Relaxed structures from a DFT study of an O vacancy in a stack of monoclinic HfO2(010) between TiN(001) electrodes with 3.7 more O per nm²

They can include metastable forms and reference structures, such as a clean host or a free molecule. Learned potentials proposed many of the starting structures, and made any amorphous part.

A periodic cell (Hf56N60O119Ti60, net moment 1 μB), relaxed in HSE06:
295
Lattice="10.59 0 0 3.6134 10.0883 0 -0.6001 1.0899 30.2853" pbc="T T T"
Ti 6.736 0.858 0.019
Ti 2.578 1.602 0.003
Ti 9.113 2.556 0.024
Ti 4.948 3.277 0.015
Ti 3.304 5.9 0.016
Ti 9.659 6.576 0.007
Ti 5.639 7.602 0.009
Ti 12.016 8.258 0.035
N 4.672 1.225 0.124
N 7.023 2.882 0.133
N 2.931 3.763 0.088
N 9.392 4.544 0.142
N 11.793 6.211 0.117
N 7.658 7.093 0.122
N 3.526 7.97 0.113
N 5.912 9.673 0.098
N 11.144 2.072 0.16
N 5.302 5.443 0.19
N 10.007 8.748 0.159
N 6.722 0.793 2.106
N 2.606 1.648 2.118
N 9.087 2.47 2.122
N 4.969 3.319 2.119
N 11.46 4.156 2.126
N 3.238 5.852 2.128
N 9.707 6.658 2.121
N 5.602 7.543 2.11
N 12.066 8.344 2.116
N 7.966 9.203 2.139
N 3.846 10.052 2.105
Ti 8.765 0.357 2.169
Ti 4.679 1.201 2.204
Ti 11.143 2.077 2.186
Ti 7.015 2.92 2.219
Ti 2.924 3.757 2.211
Ti 9.395 4.565 2.217
N 7.339 4.997 2.15
Ti 5.299 5.437 2.23
Ti 11.769 6.241 2.215
Ti 7.648 7.097 2.222
Ti 3.544 7.947 2.211
Ti 9.999 8.756 2.211
Ti 5.916 9.641 2.206
Ti 9.091 2.453 4.247
Ti 4.963 3.304 4.245
Ti 5.6 7.548 4.229
Ti 12.068 8.388 4.223
N 8.773 0.377 4.268
Ti 6.727 0.788 4.257
N 4.66 1.218 4.268
Ti 2.594 1.647 4.271
N 11.138 2.059 4.265
N 7.028 2.891 4.274
N 2.917 3.745 4.267
Ti 11.455 4.138 4.308
N 9.396 4.57 4.27
Ti 7.335 4.978 4.305
N 5.285 5.425 4.273
Ti 3.232 5.85 4.274
N 11.762 6.263 4.268
Ti 9.702 6.677 4.257
N 7.649 7.1 4.263
N 3.538 7.955 4.264
N 10.017 8.78 4.267
Ti 7.97 9.221 4.291
N 5.906 9.634 4.261
Ti 3.844 10.071 4.282
Ti 8.769 0.361 6.349
Ti 4.643 1.238 6.33
Ti 7.021 2.884 6.328
Ti 2.934 3.769 6.322
Ti 9.39 4.577 6.323
Ti 5.285 5.427 6.313
Ti 11.754 6.284 6.32
Ti 7.636 7.086 6.306
Ti 3.537 7.958 6.317
Ti 10.01 8.77 6.325
Ti 5.918 9.606 6.316
N 6.715 0.789 6.415
N 2.599 1.644 6.427
Ti 0.555 2.08 6.36
N 9.09 2.473 6.427
N 4.968 3.322 6.394
N 11.458 4.181 6.418
N 7.333 4.981 6.426
N 3.226 5.866 6.414
N 9.696 6.673 6.408
N 5.596 7.528 6.383
N 12.063 8.37 6.404
N 7.965 9.207 6.415
N 3.846 10.054 6.411
N 7.632 7.082 8.344
N 8.766 0.365 8.375
N 4.649 1.213 8.408
N 7.025 2.853 8.43
N 2.925 3.775 8.374
N 9.409 4.554 8.424
N 5.275 5.432 8.414
N 11.73 6.317 8.418
N 3.541 7.977 8.382
N 10.001 8.764 8.442
N 5.909 9.643 8.405
Ti 6.748 0.845 8.537
Ti 2.573 1.582 8.522
Ti 11.511 4.264 8.504
Ti 7.295 4.916 8.532
Ti 3.275 5.955 8.537
Ti 9.626 6.622 8.527
Ti 7.987 9.254 8.52
Ti 3.822 9.962 8.519
N 0.567 2.099 8.56
Ti 9.149 2.517 8.575
Ti 4.864 3.338 8.6
Ti 5.706 7.506 8.591
Ti 11.962 8.335 8.65
O 4.852 3.257 10.402
O 3.215 6.363 10.427
O 9.262 6.657 10.416
O 5.792 7.601 10.393
O 6.99 0.876 10.522
O 9.279 2.261 10.524
O 1.217 4.313 10.476
O 7.316 4.544 10.453
O 8.177 9.319 10.484
O 3.595 9.841 10.491
O 2.373 1.525 10.57
O 11.736 8.557 10.562
Hf 0.649 2.498 11.153
Hf 6.467 2.73 11.35
Hf 4.208 8.028 11.428
Hf 9.802 8.364 11.387
Hf 12.427 10.438 11.581
Hf 8.099 5.63 11.941
Hf 7.13 10.488 11.866
Hf 2.566 5.221 11.962
O 5.143 1.478 12.464
O 10.406 1.416 12.64
O 4.149 6.512 12.745
O 5.64 9.143 12.736
O 9.595 6.796 12.786
O 1.172 3.884 12.937
O 6.549 4.085 12.932
O 2.971 9.052 12.935
O 10.99 9.258 12.905
O 7.723 1.689 12.986
O 9.105 4.283 13.012
O 8.347 9.148 13.038
O 3.773 4.076 13.084
O 12.193 6.476 13.185
O 6.877 6.593 13.178
O 2.527 1.437 13.345
Hf 5.25 5.383 13.972
Hf 10.578 5.423 13.99
Hf 4.439 10.424 13.987
Hf 9.729 10.521 13.975
Hf 7.91 3.222 14.416
Hf 7.051 8.198 14.431
Hf 12.329 8.211 14.411
Hf 2.573 3.135 14.478
O 6.202 2.127 15.104
O 0.881 2.037 15.195
O 5.375 7.116 15.156
O 10.705 7.119 15.203
O 4.047 4.535 15.544
O 9.335 4.53 15.522
O 3.183 9.559 15.481
O 5.849 9.559 15.535
O 8.498 9.61 15.517
O 11.139 9.606 15.527
O 1.368 4.533 15.571
O 6.697 4.551 15.559
O 3.54 2.087 15.95
O 8.828 2.073 15.871
O 2.722 7.12 15.854
O 8.017 7.134 15.863
Hf 10.529 3.13 16.588
Hf 5.26 3.15 16.596
Hf 4.412 8.181 16.577
Hf 9.714 8.207 16.581
Hf 2.662 5.437 17.01
Hf 7.954 5.427 17.03
Hf 7.127 10.454 17.033
Hf 12.402 10.463 17.036
O 5.23 1.421 17.713
O 4.356 6.488 17.745
O 9.642 6.492 17.742
O 10.497 1.443 17.776
O 1.223 4.008 18.111
O 3.862 4.048 18.148
O 6.51 4.036 18.09
O 3.023 9.075 18.148
O 5.668 9.093 18.079
O 10.974 9.086 18.07
O 9.151 4.042 18.168
O 8.322 9.069 18.162
O 7.847 1.44 18.512
O 6.989 6.474 18.495
O 12.293 6.466 18.498
O 2.618 1.416 18.589
Hf 5.29 5.402 19.192
Hf 10.57 5.431 19.203
Hf 4.464 10.45 19.213
Hf 9.746 10.465 19.2
Hf 2.54 3.2 19.566
Hf 7.877 3.161 19.634
Hf 7.04 8.189 19.62
Hf 12.341 8.191 19.623
O 6.117 2.11 20.324
O 5.328 7.105 20.338
O 10.621 7.14 20.326
O 0.982 2.053 20.427
O 3.993 4.371 20.67
O 9.313 4.537 20.694
O 3.185 9.561 20.671
O 8.45 9.6 20.674
O 11.118 9.58 20.739
O 1.354 4.533 20.76
O 6.665 4.546 20.77
O 5.821 9.553 20.756
O 8.854 2.083 21.061
O 2.692 7.092 21.075
O 7.984 7.141 21.086
Hf 10.52 3.148 21.817
Hf 5.276 3.189 21.846
Hf 4.367 8.162 21.792
Hf 9.684 8.201 21.791
Hf 12.377 10.478 22.235
Hf 2.604 5.399 22.265
Hf 7.934 5.46 22.258
Hf 7.055 10.373 22.259
O 5.089 1.439 22.838
O -0.149 1.463 23.002
O 4.311 6.454 22.964
O 9.618 6.513 22.972
O 1.189 4.017 23.31
O 3.831 3.981 23.306
O 6.49 4.066 23.307
O 5.627 9.044 23.28
O 2.986 9.077 23.303
O 8.268 9.071 23.286
O 10.944 9.089 23.265
O 9.146 4.07 23.361
O 7.785 1.511 23.596
O 1.623 6.498 23.626
O 2.483 1.413 23.653
O 6.952 6.503 23.685
Hf 9.739 10.491 24.343
Hf 5.279 5.417 24.42
Hf 10.584 5.414 24.425
Hf 4.405 10.388 24.411
Hf 12.326 8.202 24.84
Hf 2.594 3.08 24.853
Hf 7.891 3.188 24.853
Hf 7.07 8.221 24.884
O 6.158 2.109 25.448
O 10.716 7.143 25.648
O 5.441 7.022 25.662
O 8.542 9.544 25.736
O 0.992 1.837 25.831
O 3.97 4.466 25.785
O 3.21 9.335 25.817
O 1.338 4.355 25.919
O 9.358 4.561 25.902
O 5.772 9.537 25.895
O 11.135 9.74 25.865
O 2.718 6.82 26.042
O 6.688 4.471 26.091
O 8.176 7.102 26.099
O 8.887 2.098 26.194
O 3.564 2.04 26.352
Hf 4.208 7.985 26.892
Hf 9.762 8.416 26.865
Hf 5.191 3.125 26.959
Hf 10.5 3.179 27.245
Hf 2.516 5.244 27.447
Hf 8.152 5.591 27.428
Hf 5.84 10.884 27.492
Hf 8.087 1.062 27.734
O 10.075 1.268 28.299
O 6.329 2.005 28.25
O 1.743 2.676 28.293
O 8.727 3.738 28.329
O 4.156 4.303 28.336
O 11.163 5.059 28.258
O 11.127 9.317 28.338
O 6.55 6.009 28.43
O 3.06 6.955 28.409
O 9.128 7.266 28.4
O 5.01 9.062 28.372
O 7.469 10.357 28.415
N 8.157 1.422 30.231
Ti 10.955 5.28 30.182
Ti 6.629 6.108 30.235
Ti 7.465 10.275 30.219
Ti 3.2 11.096 30.255

A periodic cell (Hf56N60O119Ti60), relaxed in HSE06:
295
Lattice="10.59 0 0 3.6134 10.0883 0 -0.6001 1.0899 30.2853" pbc="T T T"
Ti 6.754 0.857 0.017
Ti 2.547 1.568 0.004
Ti 9.116 2.567 0.008
Ti 4.935 3.258 0.031
Ti 3.304 5.92 0.001
Ti 9.659 6.568 0.004
Ti 5.634 7.632 0
N 8.741 0.36 0.094
N 4.669 1.218 0.139
N 11.135 2.065 0.136
N 7.014 2.892 0.136
N 2.93 3.759 0.107
N 11.79 6.222 0.111
N 7.652 7.098 0.119
N 3.513 7.978 0.099
N 5.896 9.667 0.131
N 9.39 4.55 0.16
N 5.295 5.446 0.19
N 10.008 8.756 0.168
N 6.718 0.797 2.12
N 2.599 1.644 2.114
N 9.082 2.476 2.118
N 4.964 3.318 2.123
N 11.457 4.158 2.119
N 3.232 5.856 2.123
N 9.706 6.659 2.119
N 5.593 7.546 2.11
N 12.062 8.348 2.112
N 7.963 9.202 2.148
N 3.836 10.052 2.109
Ti 8.771 0.359 2.202
Ti 4.662 1.195 2.216
Ti 11.131 2.064 2.198
Ti 7.026 2.917 2.221
Ti 2.906 3.755 2.208
Ti 9.401 4.571 2.221
N 7.334 4.999 2.152
Ti 5.29 5.443 2.226
Ti 11.768 6.241 2.219
Ti 7.648 7.103 2.22
Ti 3.526 7.969 2.212
Ti 10.013 8.76 2.222
Ti 5.894 9.637 2.209
Ti 9.083 2.464 4.245
Ti 4.966 3.31 4.245
Ti 5.602 7.539 4.235
Ti 12.062 8.376 4.246
N 8.769 0.377 4.271
Ti 6.714 0.792 4.276
N 4.658 1.218 4.27
Ti 2.602 1.643 4.262
N 11.137 2.059 4.268
N 7.026 2.894 4.278
N 2.917 3.744 4.262
Ti 11.457 4.148 4.293
N 9.393 4.572 4.274
Ti 7.328 4.984 4.304
N 5.284 5.424 4.273
Ti 3.24 5.848 4.278
N 11.76 6.262 4.27
Ti 9.689 6.676 4.261
N 7.646 7.1 4.267
N 3.536 7.952 4.266
N 10.012 8.78 4.277
Ti 7.964 9.213 4.294
N 5.904 9.63 4.261
Ti 3.847 10.059 4.293
Ti 8.775 0.371 6.341
Ti 4.654 1.24 6.323
Ti 0.545 2.076 6.337
Ti 7.036 2.886 6.33
Ti 2.916 3.763 6.317
Ti 9.404 4.554 6.327
Ti 5.281 5.42 6.32
Ti 11.751 6.283 6.321
Ti 7.64 7.08 6.314
Ti 3.528 7.953 6.318
Ti 10.024 8.769 6.332
Ti 5.904 9.607 6.318
N 6.718 0.791 6.425
N 2.599 1.638 6.418
N 9.094 2.471 6.429
N 4.966 3.321 6.391
N 11.457 4.176 6.426
N 7.336 4.977 6.43
N 3.224 5.865 6.42
N 9.697 6.667 6.417
N 5.595 7.525 6.387
N 12.062 8.366 6.421
N 7.966 9.206 6.417
N 3.847 10.047 6.421
N 8.771 0.37 8.404
N 4.648 1.216 8.4
N 0.575 2.075 8.443
N 7.034 2.857 8.407
N 2.922 3.768 8.37
N 9.417 4.545 8.44
N 5.278 5.426 8.42
N 11.729 6.301 8.429
N 7.635 7.077 8.35
N 3.539 7.974 8.379
N 10 8.765 8.432
N 5.916 9.631 8.402
Ti 6.769 0.868 8.536
Ti 2.563 1.577 8.523
Ti 11.524 4.248 8.549
Ti 7.295 4.891 8.54
Ti 3.271 5.957 8.535
Ti 9.626 6.603 8.54
Ti 7.995 9.265 8.508
Ti 3.813 9.957 8.531
Ti 9.195 2.498 8.649
Ti 4.846 3.335 8.596
Ti 5.717 7.505 8.596
Ti 11.953 8.342 8.666
O 4.805 3.253 10.398
O 3.209 6.383 10.435
O 9.254 6.645 10.428
O 5.798 7.609 10.403
O 7.016 0.961 10.526
O 2.37 1.489 10.515
O 9.45 2.254 10.543
O 1.256 4.249 10.497
O 7.305 4.499 10.468
O 8.192 9.341 10.486
O 3.593 9.821 10.51
O 11.699 8.57 10.566
Hf 0.778 2.481 11.403
Hf 6.381 2.738 11.413
Hf 4.21 8.03 11.44
Hf 9.784 8.35 11.42
Hf 12.421 10.465 11.591
Hf 8.072 5.617 11.949
Hf 7.11 10.466 11.856
Hf 2.557 5.26 11.976
O 5.063 1.491 12.519
O 10.276 1.416 12.747
O 4.13 6.523 12.767
O 9.552 6.803 12.81
O 5.64 9.169 12.756
O 2.968 9.039 12.945
O 10.977 9.274 12.909
O 7.661 1.71 12.982
O 1.135 3.935 12.969
O 6.522 4.105 12.956
O 9.083 4.291 13.03
O 8.329 9.153 13.038
O 2.305 1.583 13.109
O 3.747 4.092 13.087
O 12.157 6.503 13.178
O 6.851 6.601 13.171
Hf 5.233 5.391 13.999
Hf 10.549 5.442 14.017
Hf 4.403 10.407 14.01
Hf 9.721 10.518 14.002
Hf 7.905 3.218 14.438
Hf 7.054 8.184 14.447
Hf 12.325 8.206 14.432
Hf 2.558 3.145 14.491
O 6.217 2.119 15.13
O 0.913 2.018 15.219
O 5.377 7.114 15.173
O 10.699 7.123 15.218
O 9.337 4.529 15.537
O 3.171 9.546 15.492
O 5.847 9.57 15.506
O 8.497 9.592 15.516
O 11.13 9.607 15.53
O 1.375 4.531 15.553
O 4.037 4.523 15.558
O 6.691 4.551 15.567
O 3.574 2.044 15.86
O 8.839 2.066 15.856
O 2.713 7.1 15.857
O 8.02 7.12 15.864
Hf 10.54 3.135 16.608
Hf 5.254 3.152 16.609
Hf 4.394 8.163 16.593
Hf 9.706 8.204 16.605
Hf 2.646 5.405 17.049
Hf 7.952 5.422 17.049
Hf 7.114 10.45 17.027
Hf 12.392 10.47 17.043
O 5.205 1.427 17.72
O 10.475 1.441 17.77
O 4.34 6.476 17.753
O 9.637 6.491 17.757
O 1.21 4.035 18.078
O 6.513 4.036 18.092
O 3.016 9.074 18.144
O 5.664 9.082 18.058
O 10.963 9.093 18.077
O 3.864 4.018 18.169
O 9.152 4.035 18.168
O 8.312 9.073 18.151
O 2.585 1.422 18.529
O 7.835 1.449 18.5
O 6.987 6.484 18.488
O 12.291 6.484 18.496
Hf 5.294 5.407 19.199
Hf 10.596 5.412 19.197
Hf 4.461 10.45 19.194
Hf 9.738 10.473 19.201
Hf 7.887 3.163 19.641
Hf 7.044 8.194 19.624
Hf 12.338 8.194 19.633
Hf 2.634 3.109 19.683
O 6.162 2.098 20.34
O 5.34 7.122 20.334
O 10.638 7.129 20.339
O 0.96 2.049 20.391
O 4.02 4.479 20.673
O 9.332 4.535 20.692
O 3.185 9.575 20.666
O 5.83 9.573 20.73
O 8.466 9.59 20.665
O 11.118 9.584 20.744
O 1.385 4.508 20.757
O 6.675 4.547 20.759
O 8.87 2.083 21.057
O 2.701 7.11 21.072
O 7.996 7.131 21.072
Hf 10.544 3.144 21.8
Hf 5.221 3.155 21.798
Hf 4.383 8.185 21.779
Hf 9.681 8.198 21.785
Hf 2.623 5.404 22.238
Hf 7.933 5.447 22.236
Hf 7.072 10.489 22.195
Hf 12.383 10.484 22.223
O 5.109 1.482 22.934
O -0.14 1.466 22.995
O 4.31 6.488 22.961
O 9.608 6.518 22.982
O 1.196 4.015 23.312
O 3.833 4.027 23.325
O 6.485 4.049 23.332
O 9.16 4.068 23.338
O 2.987 9.085 23.29
O 5.628 9.063 23.261
O 8.283 9.109 23.261
O 10.949 9.087 23.271
O 7.78 1.516 23.589
O 1.626 6.495 23.609
O 6.946 6.506 23.647
O 2.485 1.424 23.661
Hf 9.756 10.473 24.323
Hf 5.274 5.427 24.383
Hf 10.59 5.411 24.404
Hf 4.422 10.393 24.388
Hf 2.605 3.096 24.827
Hf 7.919 3.208 24.815
Hf 7.089 8.229 24.819
Hf 12.365 8.176 24.812
O 6.392 1.952 25.695
O 5.475 7.017 25.653
O 10.758 7.117 25.652
O 8.574 9.527 25.731
O 1.055 1.815 25.841
O 3.995 4.464 25.796
O 3.24 9.326 25.799
O 11.182 9.688 25.849
O 1.35 4.341 25.922
O 9.357 4.576 25.884
O 5.805 9.513 25.867
O 2.77 6.814 26.017
O 9.023 2.109 26.078
O 6.687 4.446 26.076
O 8.192 7.097 26.056
O 3.649 2.032 26.303
Hf 9.762 8.361 26.848
Hf 4.253 7.997 26.876
Hf 5.217 3.147 26.97
Hf 10.496 3.15 27.236
Hf 7.943 1.041 27.426
Hf 2.545 5.263 27.409
Hf 8.117 5.588 27.385
Hf 5.944 10.876 27.415
O 9.858 1.271 28.282
O 6.348 2.032 28.305
O 1.699 2.566 28.298
O 8.735 3.794 28.316
O 4.137 4.271 28.343
O 11.217 5.044 28.261
O 11.075 9.361 28.325
O 6.529 6.008 28.423
O 3.078 6.968 28.398
O 9.117 7.235 28.388
O 5.024 9.114 28.356
O 7.524 10.36 28.424
Ti 10.965 5.272 30.159
Ti 6.613 6.109 30.229
Ti 7.483 10.279 30.227
Ti 3.135 11.115 30.178
Ti 11.396 9.364 30.276

A periodic cell (Hf56N60O119Ti60, net moment 1 μB), relaxed in HSE06:
295
Lattice="10.59 0 0 3.6134 10.0883 0 -0.6001 1.0899 30.2853" pbc="T T T"
Ti 6.693 0.892 0.037
Ti 3.295 5.924 0.005
Ti 12.04 8.293 0.009
N 4.674 1.257 0.13
Ti 9.118 2.548 0.051
N 2.928 3.79 0.051
N 9.411 4.559 0.067
N 11.816 6.255 0.128
Ti 9.682 6.661 0.06
N 7.671 7.118 0.122
N 3.541 7.993 0.115
N 5.927 9.699 0.085
N 11.16 2.095 0.178
N 7.031 2.913 0.153
N 5.329 5.463 0.16
N 10.014 8.781 0.163
N 6.726 0.822 2.115
N 2.621 1.675 2.114
N 9.099 2.493 2.128
N 4.978 3.349 2.113
N 11.47 4.184 2.114
N 7.357 5.021 2.143
N 3.253 5.874 2.123
N 9.72 6.688 2.129
N 5.614 7.565 2.106
N 12.08 8.377 2.11
N 7.975 9.231 2.142
N 3.864 10.074 2.107
Ti 8.783 0.391 2.172
Ti 4.679 1.237 2.212
Ti 11.167 2.089 2.189
Ti 7.014 2.952 2.219
Ti 2.943 3.78 2.212
Ti 9.399 4.58 2.21
Ti 5.317 5.453 2.22
Ti 11.791 6.277 2.215
Ti 7.649 7.121 2.221
Ti 3.566 7.971 2.208
Ti 10.005 8.796 2.212
Ti 5.933 9.666 2.209
Ti 9.104 2.479 4.242
Ti 4.972 3.335 4.245
Ti 9.719 6.7 4.244
Ti 5.609 7.564 4.231
Ti 12.075 8.404 4.232
N 8.784 0.396 4.268
Ti 6.74 0.805 4.255
N 4.671 1.242 4.269
Ti 2.603 1.668 4.278
N 11.149 2.082 4.266
N 7.039 2.915 4.274
N 2.927 3.769 4.264
Ti 11.464 4.171 4.291
N 9.407 4.595 4.264
Ti 7.354 5.005 4.303
N 5.296 5.448 4.266
Ti 3.238 5.875 4.267
N 11.773 6.287 4.267
N 7.661 7.121 4.262
N 3.549 7.976 4.261
N 10.028 8.802 4.268
Ti 7.983 9.235 4.293
N 5.916 9.652 4.26
Ti 3.85 10.087 4.275
Ti 8.78 0.384 6.348
Ti 4.651 1.259 6.329
Ti 7.031 2.903 6.328
Ti 2.942 3.784 6.318
Ti 9.397 4.589 6.317
Ti 5.296 5.444 6.31
Ti 11.764 6.301 6.318
Ti 7.644 7.101 6.306
Ti 3.546 7.979 6.314
Ti 10.02 8.794 6.324
Ti 5.928 9.627 6.313
N 6.724 0.809 6.415
N 2.609 1.662 6.427
Ti 0.565 2.095 6.357
N 9.099 2.491 6.424
N 4.976 3.341 6.394
N 11.468 4.196 6.412
N 7.342 4.999 6.425
N 3.235 5.884 6.41
N 9.705 6.691 6.404
N 5.605 7.545 6.381
N 12.072 8.389 6.403
N 7.972 9.227 6.415
N 3.856 10.072 6.412
N 7.641 7.098 8.343
N 8.777 0.383 8.375
N 4.661 1.229 8.409
N 7.032 2.87 8.424
N 2.931 3.795 8.369
N 9.419 4.568 8.418
N 5.283 5.448 8.411
N 11.736 6.331 8.417
N 3.549 7.99 8.38
N 10.008 8.778 8.437
N 5.915 9.657 8.403
Ti 6.752 0.871 8.54
Ti 2.577 1.597 8.519
N 0.576 2.111 8.546
Ti 11.519 4.281 8.511
Ti 7.301 4.928 8.536
Ti 3.284 5.97 8.539
Ti 9.633 6.633 8.53
Ti 8.001 9.267 8.517
Ti 3.83 9.971 8.531
Ti 9.167 2.526 8.582
Ti 4.87 3.355 8.6
Ti 5.714 7.524 8.591
Ti 11.963 8.353 8.644
O 4.845 3.274 10.402
O 3.217 6.369 10.426
O 9.264 6.655 10.414
O 5.795 7.614 10.391
O 7 0.903 10.515
O 9.306 2.269 10.525
O 1.223 4.317 10.473
O 7.316 4.544 10.452
O 8.187 9.326 10.482
O 3.598 9.842 10.491
O 2.374 1.53 10.57
O 11.729 8.569 10.559
Hf 0.662 2.506 11.184
Hf 6.448 2.732 11.365
Hf 4.211 8.028 11.438
Hf 9.8 8.358 11.397
Hf 12.426 10.444 11.586
Hf 8.099 5.622 11.948
Hf 7.125 10.48 11.866
Hf 2.571 5.221 11.963
O 5.136 1.472 12.465
O 10.398 1.41 12.65
O 4.151 6.504 12.744
O 5.635 9.137 12.737
O 9.594 6.788 12.787
O 1.171 3.875 12.931
O 6.548 4.084 12.936
O 2.966 9.045 12.933
O 10.987 9.256 12.902
O 7.718 1.687 12.983
O 9.105 4.275 13.015
O 8.342 9.14 13.037
O 3.771 4.07 13.086
O 12.19 6.467 13.184
O 6.874 6.587 13.177
O 2.514 1.435 13.335
Hf 5.247 5.374 13.981
Hf 10.577 5.411 13.998
Hf 4.434 10.413 13.995
Hf 9.725 10.508 13.983
Hf 7.908 3.212 14.422
Hf 7.049 8.187 14.438
Hf 12.326 8.201 14.415
Hf 2.573 3.124 14.484
O 6.199 2.116 15.103
O 0.88 2.024 15.197
O 5.371 7.105 15.156
O 10.701 7.107 15.201
O 4.042 4.518 15.545
O 9.333 4.514 15.525
O 3.177 9.543 15.48
O 5.843 9.548 15.535
O 8.492 9.592 15.516
O 11.132 9.595 15.521
O 1.364 4.52 15.567
O 6.692 4.539 15.557
O 3.535 2.068 15.944
O 8.824 2.057 15.868
O 2.715 7.103 15.852
O 8.011 7.115 15.862
Hf 5.252 3.132 16.6
Hf 10.522 3.111 16.594
Hf 4.403 8.164 16.583
Hf 9.705 8.188 16.585
Hf 2.654 5.419 17.015
Hf 7.946 5.41 17.035
Hf 7.118 10.438 17.04
Hf 12.392 10.446 17.04
O 5.22 1.4 17.71
O 4.347 6.466 17.74
O 9.635 6.47 17.741
O 10.487 1.422 17.777
O 1.213 3.986 18.108
O 3.852 4.026 18.148
O 6.502 4.016 18.084
O 3.013 9.054 18.144
O 5.659 9.073 18.08
O 10.967 9.065 18.059
O 9.142 4.022 18.172
O 8.312 9.047 18.162
O 7.833 1.422 18.504
O 12.282 6.441 18.498
O 6.978 6.454 18.493
O 2.606 1.395 18.589
Hf 5.281 5.377 19.195
Hf 10.56 5.402 19.208
Hf 4.453 10.426 19.22
Hf 9.737 10.438 19.202
Hf 7.865 3.139 19.637
Hf 2.528 3.176 19.572
Hf 7.025 8.165 19.625
Hf 12.332 8.168 19.623
O 6.105 2.083 20.32
O 5.308 7.084 20.326
O 10.605 7.115 20.317
O 0.965 2.032 20.426
O 3.979 4.348 20.669
O 9.299 4.512 20.705
O 3.172 9.533 20.666
O 8.437 9.566 20.675
O 11.106 9.562 20.706
O 1.34 4.508 20.763
O 6.65 4.524 20.756
O 5.808 9.527 20.762
O 8.842 2.057 21.056
O 2.672 7.065 21.077
O 7.949 7.108 21.095
Hf 10.504 3.119 21.826
Hf 5.257 3.156 21.841
Hf 4.355 8.125 21.801
Hf 9.664 8.164 21.78
Hf 12.362 10.449 22.224
Hf 2.598 5.37 22.267
Hf 7.912 5.425 22.271
Hf 7.044 10.322 22.279
O 5.067 1.406 22.831
O -0.166 1.43 23.004
O 4.305 6.418 22.956
O 9.6 6.479 22.967
O 10.944 9.05 23.196
O 3.819 3.944 23.317
O 1.168 3.98 23.317
O 6.475 4.03 23.274
O 2.978 9.044 23.286
O 5.62 9 23.293
O 8.26 9.021 23.303
O 9.125 4.039 23.395
O 2.462 1.382 23.648
O 7.76 1.491 23.579
O 1.594 6.447 23.622
O 6.964 6.456 23.737
Hf 9.74 10.44 24.315
Hf 10.545 5.388 24.437
Hf 4.399 10.342 24.4
Hf 5.276 5.365 24.454
Hf 2.555 3.059 24.837
Hf 12.315 8.153 24.814
Hf 7.839 3.151 24.876
Hf 7.082 8.153 24.954
O 6.18 1.983 25.518
O 5.42 6.996 25.681
O 10.692 7.091 25.663
O 8.527 9.536 25.736
O 11.134 9.622 25.718
O 0.971 1.811 25.83
O 3.878 4.457 25.799
O 3.209 9.292 25.789
O 1.288 4.335 25.924
O 6.528 4.382 25.947
O 5.766 9.517 25.915
O 9.304 4.569 25.958
O 2.69 6.788 26.061
O 8.876 2.08 26.23
O 8.184 7.099 26.244
O 3.531 2.014 26.328
Hf 9.811 8.489 26.834
Hf 5.156 3.115 26.918
Hf 4.181 7.966 26.89
Hf 10.507 3.16 27.207
Hf 2.474 5.216 27.457
Hf 5.8 10.889 27.487
Hf 8.526 5.678 27.665
Hf 8.108 1.297 27.925
O 10.985 5.095 28.238
O -0.411 1.291 28.325
O 6.252 2.089 28.32
O 1.777 2.768 28.27
O 4.171 4.343 28.33
O 11.17 9.491 28.317
O 8.697 3.599 28.351
O 6.751 5.956 28.416
O 3.017 6.947 28.412
O 5.005 9.038 28.376
O 7.442 10.39 28.414
O 9.277 7.431 28.464
N 8.177 1.461 30.228
Ti 10.946 5.299 30.233
Ti 6.671 6.115 30.202
Ti 7.447 10.304 30.207
Ti 2.006 2.746 30.268
Ti 4.364 4.414 30.271
Ti 5.055 8.685 30.279
Ti 3.269 11.115 30.271
